Relaxed surfaces of Bi4In2S9 (P-3c1)

Miller indices refer to the conventional cell with roughly a = 7.0 Å, c = 18.7 Å. A slab's termination, or an adsorbate's site, needn't be the most stable one. Unless it was free, the lattice is the bulk crystal's, which may come from another functional.

A (0001) slab (8 Bi, 4 In and 18 S atoms), relaxed in r2SCAN+rVV10 with the first 18 atoms held:
30
Lattice="6.896 0 0 -3.448 5.9721 0 0 0 32.3619" pbc="T T F"
S 0.982 2.079 11.461
S -2.139 4.082 11.461
S 1.157 5.783 11.461
Bi 3.448 1.991 12.682
Bi 0 3.981 13.424
S 2.291 0.189 14.644
S 5.587 1.89 14.644
S 2.466 3.894 14.644
In 0 0 15.852
Bi 3.448 1.991 16.509
S 4.942 0 17.692
S 0.977 1.692 17.692
S -2.471 4.28 17.692
Bi 0 3.981 18.876
In 0 0 19.533
S -0.982 2.079 20.741
S 2.139 4.082 20.741
S -1.157 5.783 20.741
Bi 3.448 1.991 7.532
S 2.014 0.071 8.414
S 5.827 1.709 8.414
S 2.503 4.192 8.414
Bi 0 3.981 9.639
In 0 0 10.195
Bi 3.448 1.991 22.257
Bi 0 3.981 22.661
In 0 0 23.078
S 4.596 0.164 23.956
S 1.292 1.91 23.956
S 4.456 3.898 23.956

A (01-11) slab (16 Bi, 8 In and 36 S atoms), relaxed in r2SCAN+rVV10:
60
Lattice="6.896 0 0 -3.448 19.4961 0 0 0 25.6073" pbc="T T F"
S 1.456 13.782 7.316
Bi 3.644 14.987 7.485
S 4.562 7.193 7.742
S 1.528 4.808 7.908
Bi -1.799 19.074 8.118
S 6.474 0.959 8.344
S 2.865 17.213 8.434
S -0.775 10.821 8.545
In -0.281 6.307 8.71
S 3.151 1.737 8.886
Bi 3.86 9.73 8.967
In 0.817 2.833 9.271
S 1.362 7.948 9.522
Bi 0.34 13.237 9.625
Bi 3.22 6.047 9.828
S -2.226 14.461 9.764
S 5.72 4.539 10.286
S -1.183 18.131 10.485
S 2.363 11.488 10.632
In 3.529 16.768 10.906
S 4.522 8.356 11.132
Bi 0.119 9.849 11.06
Bi 3.412 0.992 11.444
S 1.634 14.947 11.355
S 1.085 2.253 11.737
S -1.047 12.177 12.112
In 3.567 13.306 12.09
S 2.193 18.555 12.15
S 2.366 5.788 12.591
Bi -0.221 4.494 12.799
Bi 0.221 16.831 12.808
S -2.366 15.537 13.016
S 4.703 2.77 13.457
In 3.329 8.019 13.517
S 1.047 9.148 13.496
S -1.085 19.073 13.87
Bi 0.036 0.838 14.163
S 5.262 6.379 14.253
Bi -0.119 11.477 14.547
S 2.374 12.97 14.475
In 3.367 4.558 14.701
S 4.533 9.838 14.975
S 1.183 3.195 15.122
S 1.176 16.786 15.321
S 2.226 6.865 15.844
Bi 3.676 15.278 15.78
Bi -0.34 8.089 15.983
S -1.362 13.378 16.085
In -0.817 18.492 16.336
Bi 3.036 11.596 16.64
S 0.297 0.092 16.721
In 0.281 15.019 16.898
S 0.775 10.504 17.063
S 4.031 4.113 17.173
S 3.87 0.87 17.263
Bi 1.799 2.252 17.489
S -1.528 16.518 17.699
S 2.334 14.133 17.865
Bi 3.252 6.338 18.122
S 5.44 7.543 18.291

A (0001) slab (8 Bi, 4 In and 18 S atoms), relaxed in r2SCAN+rVV10:
30
Lattice="6.896 0 0 -3.448 5.9721 0 0 0 32.2769" pbc="T T F"
Bi 0 3.981 7.553
S 4.684 0.067 8.448
S 1.164 1.883 8.448
S 4.496 4.023 8.448
In 0 0 9.828
Bi 3.448 1.991 10.157
S 1.99 0.131 11.584
S 5.788 1.658 11.584
S 2.566 4.183 11.584
Bi 0 3.981 12.668
In 0 0 13.4
S 0.93 2.109 14.574
S -2.087 4.112 14.574
S 1.157 5.723 14.574
Bi 3.448 1.991 15.738
Bi 0 3.981 16.539
S 2.291 0.249 17.703
S 5.535 1.86 17.703
S 2.518 3.863 17.703
In 0 0 18.877
Bi 3.448 1.991 19.609
S 0.882 1.789 20.693
S -2.34 4.314 20.693
S 1.458 5.841 20.693
Bi 0 3.981 22.12
In 0 0 22.449
S -1.048 1.949 23.829
S 2.284 4.09 23.829
S -1.236 5.906 23.829
Bi 3.448 1.991 24.724

A (01-12) slab (24 Bi, 12 In and 54 S atoms), relaxed in r2SCAN+rVV10:
90
Lattice="6.896 0 0 0 22.0702 0 0 0 27.7527" pbc="T T F"
S 6.032 10.112 7.243
S 4.312 21.147 7.243
S 4.533 6.402 7.327
S 5.811 17.437 7.327
S 6.051 2.906 7.419
S 4.293 13.941 7.419
Bi 3.788 9.008 7.844
Bi 6.556 20.043 7.844
Bi 3.62 1.836 7.87
Bi 6.723 12.871 7.87
In 6.577 5.294 8.258
In 3.767 16.329 8.258
S 1.23 7.253 8.611
S 2.218 18.288 8.611
S 1.285 0.194 8.808
S 2.163 11.229 8.808
S 2 3.771 8.923
S 1.448 14.806 8.923
Bi 0.147 9.571 9.706
Bi 3.301 20.606 9.706
In 0.031 2.191 9.798
Bi 3.344 5.938 9.793
In 3.417 13.226 9.798
Bi 0.104 16.973 9.793
S 4.525 1.138 10.203
S 5.819 12.173 10.203
S 4.412 8.558 10.357
S 5.932 19.593 10.357
S 5.709 4.526 10.498
S 4.635 15.561 10.498
S 0.922 2.401 12.3
S 2.526 13.436 12.3
S 2.395 6.252 12.428
S 1.148 9.872 12.371
S 1.053 17.287 12.428
S 2.3 20.907 12.371
Bi 3.395 1.422 12.849
Bi 0.053 12.457 12.849
Bi 6.842 5.051 12.933
In 3.335 8.668 12.9
Bi 3.502 16.086 12.933
In 0.113 19.703 12.9
S 4.731 10.704 13.677
S 5.613 21.739 13.677
S 5.334 7.134 13.876
S 5.01 18.169 13.876
S 4.731 3.563 14.076
S 5.613 14.598 14.076
Bi 6.842 9.216 14.82
Bi 3.502 20.251 14.82
Bi 0.053 1.81 14.904
In 3.335 5.599 14.853
Bi 3.395 12.845 14.904
In 0.113 16.634 14.853
S 2.395 8.015 15.325
S 1.053 19.05 15.325
S 1.148 4.396 15.382
S 2.3 15.431 15.382
S 2.526 0.831 15.453
S 0.922 11.866 15.453
S 5.709 9.742 17.255
S 4.635 20.777 17.255
S 4.412 5.71 17.395
S 5.932 16.745 17.395
S 5.819 2.094 17.55
S 4.525 13.129 17.55
In 3.417 1.041 17.955
Bi 0.147 4.696 18.046
Bi 3.344 8.329 17.96
In 0.031 12.076 17.955
Bi 3.301 15.731 18.046
Bi 0.104 19.364 17.96
S 2 10.496 18.829
S 1.448 21.531 18.829
S 2.163 3.038 18.945
S 1.285 14.073 18.945
S 1.23 7.014 19.142
S 2.218 18.049 19.142
In 6.577 8.973 19.495
In 3.767 20.008 19.495
Bi 6.723 1.396 19.883
Bi 3.788 5.259 19.909
Bi 3.62 12.431 19.883
Bi 6.556 16.294 19.909
S 4.293 0.326 20.334
S 6.051 11.361 20.334
S 4.533 7.865 20.426
S 5.811 18.901 20.426
S 6.032 4.155 20.509
S 4.312 15.19 20.509

A (10-12) slab (24 Bi, 12 In and 54 S atoms), relaxed in r2SCAN+rVV10:
90
Lattice="6.896 0 0 0 22.0702 0 0 0 29.1323" pbc="T T F"
Bi 6.492 8.223 7.377
Bi 3.852 19.258 7.377
S 5.407 5.937 7.687
S 4.937 16.972 7.687
S 4.565 2.076 7.899
S 5.779 13.111 7.899
S 4.294 9.265 8.094
S 6.049 20.3 8.094
Bi 6.555 3.341 8.876
Bi 3.789 14.376 8.876
In 3.512 6.931 9.008
In 6.832 17.967 9.008
S 1.027 0.999 9.136
S 2.421 12.034 9.136
S 1.247 8.346 9.342
S 2.201 19.381 9.342
S 2.31 4.821 9.749
S 1.138 15.856 9.749
Bi 3.274 2.156 10.107
Bi 0.174 13.192 10.107
In 3.549 10.27 10.527
In 6.795 21.305 10.527
S 5.591 3.612 11.283
S 4.163 7.778 11.296
S 4.753 14.647 11.283
S 6.18 18.813 11.296
S 5.799 10.994 11.395
S 4.545 22.029 11.395
Bi 6.841 8.454 11.863
Bi 3.502 19.489 11.863
Bi 3.324 5.264 12.269
Bi 0.124 16.299 12.269
S 2.057 10.14 12.701
S 1.391 21.175 12.701
S 2.255 2.822 12.911
S 1.193 13.857 12.911
S 0.94 6.146 13.086
S 2.507 17.181 13.086
In 6.861 3.723 13.575
In 3.483 14.758 13.575
Bi 3.429 0.628 14.002
Bi 0.019 11.663 14.002
S 5.969 8.942 14.464
S 4.375 19.977 14.464
S 4.956 5.241 14.566
S 5.388 16.276 14.566
S 5.969 1.539 14.668
S 4.375 12.574 14.668
Bi 3.429 9.853 15.13
Bi 0.019 20.888 15.13
In 6.861 6.758 15.558
In 3.483 17.793 15.558
S 0.94 4.335 16.046
S 2.507 15.37 16.046
S 2.255 7.66 16.222
S 1.193 18.695 16.222
S 2.057 0.341 16.432
S 1.391 11.376 16.432
Bi 3.324 5.217 16.863
Bi 0.124 16.252 16.863
Bi 6.841 2.027 17.269
Bi 3.502 13.062 17.269
S 4.545 10.522 17.737
S 5.799 21.557 17.737
S 4.163 2.703 17.836
S 5.591 6.869 17.849
S 6.18 13.738 17.836
S 4.753 17.905 17.849
In 3.549 0.211 18.605
In 6.795 11.246 18.605
Bi 3.274 8.325 19.025
Bi 0.174 19.36 19.025
S 2.31 5.66 19.383
S 1.138 16.695 19.383
S 1.247 2.135 19.791
S 2.201 13.171 19.791
S 1.027 9.483 19.997
S 2.421 20.518 19.997
In 3.512 3.55 20.125
In 6.832 14.585 20.125
Bi 6.555 7.14 20.256
Bi 3.789 18.176 20.256
S 4.294 1.216 21.038
S 6.049 12.251 21.038
S 4.565 8.406 21.233
S 5.779 19.441 21.233
S 5.407 4.545 21.445
S 4.937 15.58 21.445
Bi 6.492 2.258 21.756
Bi 3.852 13.294 21.756
